Relaxed structures: Fm-3m Au(100) on I4/mmm K2UO4(001)

2 cells of Au(100) on 1 of K2UO4(001), with [010] along [010]; the film is strained by +4.9% and +4.9% in the plane and −8.9% along its normal. The learned potential PET-MAD placed the film on the substrate, for up to three pairs of terminations. DFT then relaxed up to 6 Å on each side of the interface, with the rest of the substrate held and the rest of the film rigid, and the same atoms of each slab alone.

The interface (Au12K6O12U3), relaxed in r2SCAN+rVV10:
33
Lattice="4.3129 0 0 0 4.3129 0 0 0 43.2" pbc="T T F"
O 4.308 0.007 7.017
K 2.154 2.157 6.966
O 2.152 0.001 8.921
U 4.309 0.004 8.934
O 4.304 2.16 8.927
O 4.309 0.005 10.864
K 2.156 2.163 10.93
K 0 0 13.482
O 2.156 2.156 13.541
O 2.156 0 15.477
O 0 2.156 15.477
U 2.156 2.156 15.477
O 2.156 2.156 17.413
K 0 0 17.472
O 0.007 0 20.115
K 2.162 2.155 20.055
U 0.007 0 22.047
O 2.163 0 22.047
O 0.007 2.156 22.047
K 2.166 2.164 23.988
O 0.005 4.308 23.967
Au 2.217 0.081 26.854
Au 0.048 2.247 26.854
Au 0.058 0.089 28.707
Au 2.207 2.239 28.694
Au 2.213 0.085 30.56
Au 0.053 2.244 30.56
Au 0.055 0.086 32.461
Au 2.211 2.243 32.461
Au 2.21 0.084 34.364
Au 0.054 2.241 34.364
Au 0.056 0.085 36.215
Au 2.212 2.241 36.215

The strained slab of Fm-3m Au(100) alone (Au12), relaxed in r2SCAN+rVV10:
12
Lattice="4.3129 0 0 0 4.3129 0 0 0 23.04" pbc="T T F"
Au 2.215 0.089 6.855
Au 0.058 2.246 6.855
Au 0.058 0.089 8.703
Au 2.214 2.246 8.703
Au 2.214 0.089 10.563
Au 0.058 2.246 10.563
Au 0.058 0.09 12.467
Au 2.214 2.246 12.467
Au 2.213 0.087 14.369
Au 0.057 2.244 14.369
Au 0.059 0.088 16.221
Au 2.215 2.244 16.221
